Relaxed structures from a DFT study of one added water molecule (whole or as two hydroxyls) in amorphous InGaZnO4 of low density (5.24 g/cm³)

They can include metastable forms and reference structures, such as a clean host or a free molecule. Learned potentials proposed many of the starting structures, and made any amorphous part.

A periodic cell (Ga24H2In24O97Zn24), relaxed in r2SCAN:
171
Lattice="13.4327 0 0 0 13.4327 0 0 0 13.4327" pbc="T T T"
O 3.857 6.183 0.103
O 1.721 2.786 0.355
Ga 3.464 2.093 0.544
Zn 7.439 3.806 0.493
Zn 7.139 12.427 0.484
In 5.764 6.909 0.735
In 1.51 9.952 0.817
O 12.763 10.032 0.836
O 13.179 5.067 0.907
O 9.942 8.377 0.924
In 9.644 6.354 0.989
Ga 8.483 9.398 1.286
In 4.153 12.656 1.404
O 3.294 10.683 1.508
Ga 0.989 3.91 1.624
In 13.101 7.074 1.65
O 8.352 5.069 1.745
O 7.241 8.067 1.694
Zn 2.966 6.581 1.763
O 4.225 1.393 2.049
O 7.02 2.768 2.127
O 1.538 7.909 2.102
O 6.418 13.105 2.16
O 2.184 4.932 2.545
O 11.239 6.062 2.51
Zn 11.658 4.164 2.597
Ga 5.946 1.466 2.691
O 13.191 3.024 2.689
O 4.7 7.32 2.682
Ga 12.506 10.17 2.674
O 8.476 10.568 2.677
O 5.636 10.291 2.86
O 0.858 10.611 3.013
Ga 6.117 8.541 3.066
O 10.172 3.225 3.249
O 12.356 8.361 3.214
Ga 3.851 10.529 3.266
In 8.155 3.945 3.463
O 3.498 12.383 3.481
O 11.275 11.111 3.583
In 6.966 11.712 3.641
Zn 1.429 8.839 3.799
Ga 10.98 7.283 3.929
O 0.086 0.144 4.012
O 9.306 7.987 3.982
Zn 1.494 12.225 4
Ga 0.076 1.98 4.19
Zn 2.187 4.459 4.387
In 9.617 10.074 4.4
O 5.836 1.226 4.508
O 3.382 9.244 4.475
O 7.032 5.224 4.613
Zn 11.901 12.67 4.571
Ga 10.3 2.189 4.74
O 1.692 2.617 4.746
O 6.341 8.152 4.829
O 10.284 0.338 4.891
Zn 7.892 6.935 4.983
In 4.406 7.375 4.992
Zn 4.354 13.275 5.016
O 8.498 2.63 5.158
O 12.068 2.482 5.346
O 4.024 5.33 5.299
O 8.339 11.527 5.252
O 5.66 11.87 5.321
O 11.439 6.749 5.613
O 0.998 8.7 5.6
Ga 7.01 1.795 5.804
O 1.177 5.455 5.785
O 2.108 11.647 5.766
Zn 5.892 4.817 6.064
In 13.393 7.071 6.097
O 10.464 9.495 6.231
O 12.28 11.943 6.389
Ga 9.526 0.085 6.536
Zn 1.971 1.875 6.479
Ga 7.018 11.959 6.522
O 3.622 0.645 6.579
In 2.663 9.734 6.562
O 7.676 0.338 6.73
O 8.562 6.7 6.739
O 5.958 2.893 6.904
Zn 10.172 7.69 6.942
O 3.596 7.78 6.95
In 2.838 5.272 7.035
Ga 11.053 10.891 7.215
In 0.721 12.214 7.158
O 0.517 0.931 7.302
O 10.163 1.684 7.397
In 12.294 2.154 7.432
O 3.034 3.258 7.422
Ga 4.41 2.069 7.543
O 9.82 12.156 7.699
O 5.83 5.62 7.889
O 1.075 10.123 7.988
O 12.898 7.493 8.136
O 3.839 10.873 8.202
O 6.957 11.406 8.199
Zn 3.541 12.834 8.239
O 12.87 3.872 8.511
In 7.521 6.984 8.462
Zn 6.391 4.009 8.841
O 2.186 6 8.807
O 11.613 10.139 8.848
O 9.54 7.98 8.906
O 6.072 8.349 8.944
Ga 13.226 9.154 8.872
Ga 9.253 2.025 8.957
In 4.24 7.376 8.966
Zn 5.62 10.248 9.041
O 1.66 12.547 9.019
O 4.275 1.05 9.06
Zn 8.452 12.097 9.142
In 0.05 5.788 9.175
O 7.591 2.606 9.458
O 12.201 1.495 9.556
Zn 0.384 0.393 9.683
In 2.325 10.541 9.821
Ga 10.181 9.42 9.872
O 9.15 0.396 9.977
H 12.199 11.509 10.01
O 10.121 3.166 10.107
Ga 11.934 3.397 10.108
O 8.212 5.711 10.062
O 5.176 3.884 10.291
O 11.715 5.434 10.291
O 3.496 8.876 10.293
O 9.143 10.82 10.418
O 0.502 9.446 10.525
Zn 11.025 0.347 10.648
Zn 2.467 5.164 10.596
O 12.402 12.281 10.568
In 10.001 6.57 10.656
In 4.27 2.131 10.83
O 6.026 11.018 10.796
Zn 8.453 4.028 10.927
O 3.988 6.392 10.892
O 2.422 3.288 10.957
O 0.793 6.093 11.172
O 3.239 12.014 11.151
O 10.782 8.413 11.253
O 5.663 0.619 11.412
In 7.653 1.154 11.373
O 1.038 0.847 11.48
Ga 5.025 12.343 11.527
O 12.889 3.427 11.733
Zn 0.68 7.989 11.767
Ga 1.07 2.615 11.991
Ga 3.682 7.96 11.978
In 4.916 4.881 12.109
Ga 9.063 11.321 12.18
Ga 2.046 12.94 12.202
O 8.05 2.88 12.371
In 12.468 5.455 12.354
Zn 6.087 10.018 12.44
O 11.432 0.307 12.586
O 10.326 5.662 12.61
O 8.394 13.001 12.608
In 12.422 11.842 12.729
O 4.571 2.934 12.845
O 5.285 8.396 12.768
O 2.174 8.586 12.82
O 10.658 10.862 12.888
H 10.638 0.378 13.13
O 6.638 5.4 13.081
O 12.687 7.495 13.102
Zn 11.311 8.968 13.069
O 0.993 11.735 13.054
O 3.175 0.354 13.348
O 7.846 10.408 13.294
O 5.38 11.858 13.309

A periodic cell (Ga24H2In24O97Zn24), relaxed in HSE06:
171
Lattice="13.4327 0 0 0 13.4327 0 0 0 13.4327" pbc="T T T"
O 3.827 6.231 0.058
O 1.723 2.781 0.355
Ga 3.463 2.082 0.543
Zn 7.446 3.796 0.496
Zn 7.137 12.418 0.49
In 5.735 6.93 0.723
In 1.507 9.964 0.816
O 12.764 10.046 0.834
O 13.213 5.088 0.883
O 9.909 8.353 0.905
In 9.671 6.334 0.978
Ga 8.461 9.377 1.284
In 4.148 12.654 1.411
O 3.278 10.697 1.522
Ga 0.987 3.911 1.612
In 13.106 7.078 1.633
O 8.412 5.03 1.73
O 7.212 8.062 1.695
Zn 2.962 6.573 1.763
O 4.249 1.38 2.032
O 7.027 2.757 2.135
O 1.528 7.899 2.101
O 6.435 13.091 2.178
O 2.199 4.911 2.532
O 11.256 6.057 2.502
Zn 11.643 4.153 2.604
Ga 5.959 1.452 2.694
O 13.191 3.037 2.684
O 4.687 7.306 2.668
Ga 12.505 10.166 2.667
O 8.475 10.545 2.672
O 5.627 10.273 2.875
O 0.852 10.608 3.009
Ga 6.087 8.518 3.066
O 10.167 3.203 3.247
O 12.352 8.357 3.187
Ga 3.849 10.533 3.273
In 8.162 3.93 3.453
O 3.502 12.384 3.484
O 11.273 11.097 3.577
In 6.971 11.681 3.636
Zn 1.428 8.846 3.792
Ga 10.994 7.278 3.92
O 0.073 0.147 3.99
O 9.325 7.981 3.989
Zn 1.489 12.229 3.992
Ga 0.065 1.978 4.179
Zn 2.166 4.454 4.375
In 9.624 10.063 4.39
O 5.839 1.243 4.508
O 3.382 9.247 4.478
O 7.068 5.201 4.614
Zn 11.894 12.662 4.565
Ga 10.3 2.183 4.741
O 1.678 2.611 4.735
O 6.324 8.124 4.821
O 10.288 0.338 4.906
Zn 7.894 6.928 4.989
In 4.394 7.402 5.04
Zn 4.38 13.278 5.013
O 8.505 2.626 5.159
O 8.337 11.491 5.234
O 12.064 2.481 5.347
O 4.033 5.369 5.339
O 5.686 11.878 5.314
O 11.458 6.755 5.602
O 1.019 8.662 5.595
Ga 7.019 1.793 5.802
O 1.18 5.455 5.779
O 2.079 11.637 5.764
Zn 5.91 4.819 6.063
In 13.398 7.061 6.102
O 10.463 9.503 6.225
O 12.28 11.934 6.389
Zn 1.977 1.855 6.46
Ga 7.046 11.954 6.509
Ga 9.542 0.104 6.553
O 3.627 0.633 6.579
In 2.641 9.742 6.564
O 7.693 0.332 6.71
O 8.553 6.726 6.751
O 5.96 2.874 6.906
Zn 10.166 7.699 6.935
In 2.82 5.238 7.033
O 3.607 7.834 6.979
Ga 11.051 10.89 7.212
In 0.71 12.218 7.154
O 0.502 0.929 7.27
O 10.18 1.687 7.418
In 12.304 2.164 7.432
O 3.038 3.241 7.402
Ga 4.411 2.056 7.532
O 9.821 12.156 7.69
O 5.878 5.612 7.887
O 1.068 10.13 7.98
O 12.917 7.496 8.131
O 3.826 10.878 8.215
O 6.971 11.414 8.187
Zn 3.525 12.842 8.256
O 12.857 3.883 8.504
In 7.525 6.978 8.477
Zn 6.4 4.002 8.841
O 2.162 5.983 8.78
O 11.607 10.137 8.845
O 9.542 7.98 8.914
O 6.076 8.345 8.944
Ga 13.225 9.164 8.863
Ga 9.272 2.022 8.977
In 4.235 7.414 8.978
Zn 5.635 10.258 9.028
O 1.637 12.545 9.008
O 4.265 1.067 9.062
Zn 8.468 12.092 9.143
In 0.038 5.796 9.171
O 7.615 2.61 9.462
O 12.212 1.503 9.558
Zn 0.381 0.387 9.706
In 2.327 10.539 9.817
Ga 10.177 9.419 9.873
O 9.155 0.402 9.996
H 12.193 11.523 10.042
O 10.142 3.157 10.123
Ga 11.947 3.404 10.107
O 8.231 5.725 10.084
O 5.205 3.884 10.311
O 11.717 5.442 10.288
O 3.465 8.864 10.309
O 9.137 10.814 10.429
O 0.507 9.455 10.507
Zn 2.455 5.178 10.577
O 12.393 12.289 10.602
Zn 11.036 0.377 10.681
In 10.014 6.577 10.658
In 4.278 2.147 10.822
O 5.997 11.032 10.793
Zn 8.472 4.018 10.92
O 3.988 6.387 10.871
O 2.434 3.3 10.956
O 0.784 6.113 11.152
O 3.222 12.024 11.152
O 10.769 8.416 11.253
O 5.662 0.625 11.399
In 7.65 1.151 11.38
O 1.056 0.859 11.485
Ga 5.009 12.355 11.533
O 12.911 3.444 11.721
Zn 0.677 8.008 11.764
Ga 1.086 2.625 11.989
Ga 3.667 7.936 11.999
In 4.903 4.885 12.107
Ga 9.059 11.317 12.188
Ga 2.037 12.941 12.217
In 12.483 5.465 12.344
O 8.046 2.872 12.366
Zn 6.084 10.023 12.424
O 11.43 0.314 12.627
O 10.354 5.669 12.605
O 8.385 12.995 12.606
O 4.539 2.942 12.835
O 5.281 8.4 12.751
O 2.164 8.61 12.822
In 12.411 11.854 12.759
O 10.658 10.869 12.888
O 6.585 5.386 13.132
O 12.682 7.502 13.099
Zn 11.292 8.966 13.072
O 0.974 11.752 13.071
H 10.636 0.384 13.164
O 7.841 10.403 13.295
O 5.37 11.876 13.313
O 3.16 0.343 13.371

A periodic cell (Ga24H2In24O97Zn24), relaxed in r2SCAN:
171
Lattice="13.4327 0 0 0 13.4327 0 0 0 13.4327" pbc="T T T"
O 3.066 0.259 0.074
H 10.023 2.891 0.122
O 3.866 6.184 0.181
O 1.72 2.775 0.38
O 10.935 3.006 0.472
Zn 7.218 12.445 0.461
Ga 3.431 2.018 0.607
Zn 7.36 3.827 0.596
In 5.769 6.934 0.733
O 13.229 5.088 0.879
O 9.927 8.353 0.916
In 1.5 9.892 0.87
In 9.622 6.325 0.959
O 12.816 9.534 1.021
Ga 8.485 9.396 1.276
In 4.215 12.594 1.447
O 3.287 10.648 1.519
In 13.053 7.165 1.608
Ga 0.993 3.919 1.651
O 7.225 8.098 1.679
O 8.297 5.12 1.802
Zn 2.979 6.548 1.851
O 4.254 1.338 2.086
O 6.468 13.091 2.142
O 6.999 2.79 2.205
Zn 11.556 3.999 2.238
O 1.547 7.842 2.171
O 11.222 6.034 2.423
O 2.244 4.864 2.575
Ga 5.972 1.434 2.716
O 13.191 3.004 2.671
O 4.726 7.317 2.71
O 8.472 10.543 2.681
Ga 12.534 10.046 2.785
O 5.624 10.306 2.863
Ga 6.117 8.557 3.075
O 0.871 10.577 3.064
O 10.159 3.301 3.32
Ga 3.832 10.489 3.288
O 12.41 8.242 3.41
In 8.155 3.97 3.531
O 3.499 12.338 3.52
O 11.297 11.049 3.615
In 6.979 11.713 3.646
Ga 10.976 7.147 3.938
Zn 1.438 8.775 3.86
O 0.088 0.129 4.044
O 9.33 7.935 3.998
Zn 1.486 12.198 4.064
Ga 0.075 1.975 4.175
Zn 2.123 4.459 4.417
In 9.617 10.033 4.393
O 5.905 1.097 4.514
O 3.385 9.212 4.507
Zn 11.913 12.632 4.597
Ga 10.316 2.206 4.747
O 7.028 5.222 4.698
O 1.676 2.615 4.777
O 6.37 8.188 4.838
O 10.343 0.352 4.995
Zn 7.89 6.933 4.989
In 4.455 7.368 5.043
Zn 4.379 13.223 5.043
O 8.504 2.581 5.176
O 8.389 11.546 5.233
O 12.082 2.501 5.348
O 5.681 11.805 5.348
O 4.078 5.343 5.38
O 11.404 6.715 5.678
O 0.993 8.733 5.676
Ga 7.022 1.748 5.82
O 1.183 5.488 5.816
O 2.11 11.643 5.847
In 13.364 7.095 6.107
Zn 5.952 4.794 6.206
O 10.332 9.543 6.288
O 12.34 11.834 6.385
Zn 2.023 1.835 6.482
Ga 7.069 11.918 6.503
Ga 9.551 0.179 6.633
O 3.7 0.671 6.59
In 2.679 9.731 6.599
O 7.691 0.296 6.789
O 8.515 6.718 6.768
O 6 2.875 6.87
Zn 10.12 7.71 6.923
O 3.651 7.833 6.995
In 2.848 5.231 7.053
Ga 11.053 10.895 7.243
O 0.536 0.916 7.274
In 0.719 12.214 7.25
In 12.344 2.193 7.395
O 10.126 1.791 7.48
O 3.048 3.229 7.466
Ga 4.485 2.11 7.579
O 10.022 12.322 7.879
O 5.854 5.621 8.023
O 7.103 11.24 8.137
O 12.978 7.495 8.188
O 1.144 10.108 8.16
O 3.936 10.915 8.198
Zn 3.61 12.888 8.205
O 12.917 3.876 8.544
In 7.488 7.022 8.492
O 2.246 5.994 8.829
O 11.548 9.985 8.788
O 9.471 7.977 8.928
Ga 13.209 9.169 8.93
Ga 9.194 2.146 9.04
In 4.212 7.359 9.013
Zn 5.671 10.25 9.023
O 1.78 12.609 9.031
O 4.388 1.06 9.081
O 6.041 8.349 9.071
In 0.086 5.774 9.193
Zn 8.338 12.145 9.203
Zn 6.6 4.257 9.255
O 12.174 1.496 9.436
O 7.539 2.602 9.636
Zn 10.953 13.309 9.626
Zn 0.382 0.387 9.743
In 2.486 10.658 9.804
O 9.093 0.418 9.917
Ga 10.117 9.438 9.87
Ga 11.945 3.322 10.088
O 8.188 5.61 10.07
O 12.484 12.355 10.119
O 10.128 3.206 10.215
O 11.724 5.436 10.304
O 3.375 8.873 10.316
O 5.101 3.949 10.382
O 9.223 10.927 10.428
Zn 2.516 5.117 10.589
In 10.004 6.595 10.566
O 0.232 9.456 10.709
O 6.07 11.067 10.768
In 4.32 2.122 10.851
O 2.416 3.244 10.962
O 3.967 6.419 10.962
O 0.811 6.008 11.187
O 3.3 12.067 11.222
O 10.64 8.445 11.297
Zn 8.806 4.205 11.372
O 5.75 0.659 11.508
O 1.042 0.802 11.55
In 7.755 1.243 11.456
Ga 5.096 12.383 11.564
In 12.725 11.129 11.7
O 12.835 3.309 11.778
Zn 0.663 7.872 11.817
Ga 1.093 2.578 12.025
Ga 3.666 7.992 12.007
In 4.816 4.858 12.227
Ga 9.271 11.392 12.214
In 12.428 5.375 12.348
Ga 2.008 12.865 12.293
Zn 6.194 10.026 12.399
O 10.129 5.552 12.503
O 8.309 2.855 12.632
O 8.491 13.024 12.616
O 10.964 10.942 12.742
O 5.286 8.447 12.767
O 4.535 2.871 12.902
O 2.129 8.504 12.861
O 0.946 11.5 12.883
O 12.556 7.371 13.013
O 6.609 5.371 13.093
Zn 11.295 8.958 13.104
H 11.546 2.857 13.159
O 7.993 10.429 13.245
O 5.453 11.837 13.325

A periodic cell (Ga24H2In24O97Zn24), relaxed in HSE06:
171
Lattice="13.4327 0 0 0 13.4327 0 0 0 13.4327" pbc="T T T"
O 3.047 0.243 0.107
H 10.028 2.821 0.101
O 3.851 6.146 0.206
O 1.731 2.768 0.372
O 10.941 2.926 0.446
Zn 7.22 12.441 0.473
Ga 3.438 2 0.603
Zn 7.373 3.827 0.591
In 5.73 6.945 0.727
O 13.213 5.062 0.849
O 9.905 8.326 0.909
In 1.504 9.884 0.869
In 9.653 6.304 0.952
O 12.826 9.543 0.996
Ga 8.47 9.373 1.271
O 3.274 10.655 1.529
In 4.21 12.59 1.457
Ga 0.967 3.894 1.618
In 13.071 7.128 1.604
O 7.2 8.091 1.664
O 8.357 5.085 1.786
Zn 2.985 6.523 1.889
O 4.28 1.323 2.069
O 6.997 2.789 2.206
Zn 11.531 3.956 2.21
O 1.539 7.824 2.166
O 6.489 13.08 2.163
O 11.239 6.011 2.425
O 2.154 4.869 2.594
Ga 5.988 1.425 2.716
O 13.179 2.991 2.664
O 4.72 7.318 2.703
O 8.47 10.512 2.678
Ga 12.534 10.027 2.758
O 5.617 10.296 2.864
Ga 6.099 8.544 3.06
O 0.865 10.558 3.053
O 10.146 3.247 3.289
Ga 3.833 10.492 3.288
O 12.419 8.223 3.375
In 8.165 3.954 3.515
O 3.497 12.337 3.52
O 11.292 11.01 3.598
In 6.986 11.68 3.639
Ga 10.997 7.136 3.93
Zn 1.442 8.775 3.852
O 0.049 0.09 3.991
O 9.36 7.927 4.002
Zn 1.476 12.184 4.044
Ga 0.023 1.918 4.151
Zn 1.819 4.436 4.387
In 9.618 10.014 4.386
O 5.904 1.121 4.512
O 3.383 9.227 4.513
Zn 11.887 12.593 4.589
Ga 10.303 2.179 4.729
O 7.109 5.202 4.715
O 1.607 2.582 4.756
O 6.391 8.204 4.819
O 10.338 0.335 5.007
Zn 7.905 6.938 4.99
Zn 4.406 13.233 5.028
In 4.485 7.456 5.131
O 8.513 2.569 5.17
O 8.384 11.511 5.216
O 12.058 2.486 5.335
O 5.702 11.817 5.333
O 4.202 5.464 5.505
O 11.423 6.728 5.676
O 1.008 8.717 5.675
Ga 7.029 1.75 5.815
O 1.167 5.509 5.838
O 2.073 11.643 5.843
In 13.357 7.124 6.137
Zn 6.018 4.824 6.24
O 10.332 9.552 6.284
O 12.337 11.817 6.388
Zn 2.029 1.818 6.451
Ga 7.087 11.916 6.488
O 3.707 0.676 6.574
In 2.647 9.764 6.607
Ga 9.559 0.194 6.65
O 7.703 0.291 6.768
O 8.496 6.768 6.787
O 6.012 2.872 6.862
Zn 10.113 7.724 6.919
In 2.857 5.203 7.021
O 3.677 7.957 7.044
O 0.504 0.917 7.185
Ga 11.049 10.893 7.248
In 0.703 12.24 7.24
In 12.346 2.203 7.379
O 3.043 3.219 7.418
O 10.133 1.795 7.498
Ga 4.491 2.121 7.548
O 10.032 12.329 7.882
O 5.918 5.634 8.069
O 7.109 11.259 8.127
O 13.01 7.509 8.206
O 1.141 10.128 8.189
O 3.94 10.966 8.202
Zn 3.604 12.93 8.209
O 12.91 3.889 8.523
In 7.502 7.04 8.526
O 2.258 5.98 8.786
O 11.541 9.985 8.791
O 9.482 7.977 8.948
In 4.214 7.39 9.022
Ga 13.207 9.188 8.957
Zn 5.684 10.266 9.013
O 1.757 12.637 9.011
O 4.381 1.107 9.068
Ga 9.201 2.15 9.055
O 6.045 8.359 9.083
In 0.096 5.775 9.181
Zn 8.362 12.136 9.199
Zn 6.633 4.29 9.321
O 12.2 1.499 9.414
Zn 10.959 13.329 9.639
O 7.561 2.615 9.666
Zn 0.368 0.367 9.795
In 2.516 10.701 9.78
O 9.094 0.425 9.924
Ga 10.123 9.436 9.887
Ga 11.967 3.321 10.072
O 8.219 5.624 10.103
O 10.159 3.201 10.21
O 12.462 12.367 10.193
O 11.736 5.445 10.292
O 3.353 8.9 10.305
O 5.108 3.978 10.416
O 9.218 10.916 10.441
Zn 2.526 5.133 10.563
In 10.024 6.595 10.571
O 0.167 9.452 10.742
In 4.338 2.148 10.837
O 6.038 11.07 10.778
O 2.429 3.257 10.956
O 3.958 6.443 10.966
O 0.812 6.02 11.159
O 3.289 12.095 11.218
O 10.624 8.435 11.311
Zn 8.863 4.192 11.388
O 5.752 0.667 11.48
In 7.756 1.241 11.461
O 1.055 0.81 11.573
Ga 5.089 12.398 11.569
In 12.718 11.128 11.748
O 12.856 3.316 11.755
Zn 0.653 7.876 11.825
Ga 1.112 2.588 12.015
Ga 3.654 8.025 11.982
Ga 9.264 11.388 12.224
In 4.797 4.861 12.253
In 12.444 5.376 12.324
Ga 2.003 12.865 12.315
Zn 6.187 10.031 12.403
O 10.164 5.541 12.503
O 8.324 2.84 12.633
O 8.483 13.019 12.614
O 5.261 8.455 12.767
O 10.95 10.931 12.752
O 4.516 2.86 12.888
O 2.126 8.512 12.856
O 0.946 11.501 12.896
O 12.56 7.351 13.029
H 11.546 2.823 13.127
O 6.574 5.37 13.13
Zn 11.286 8.94 13.117
O 7.985 10.425 13.252
O 5.445 11.865 13.331
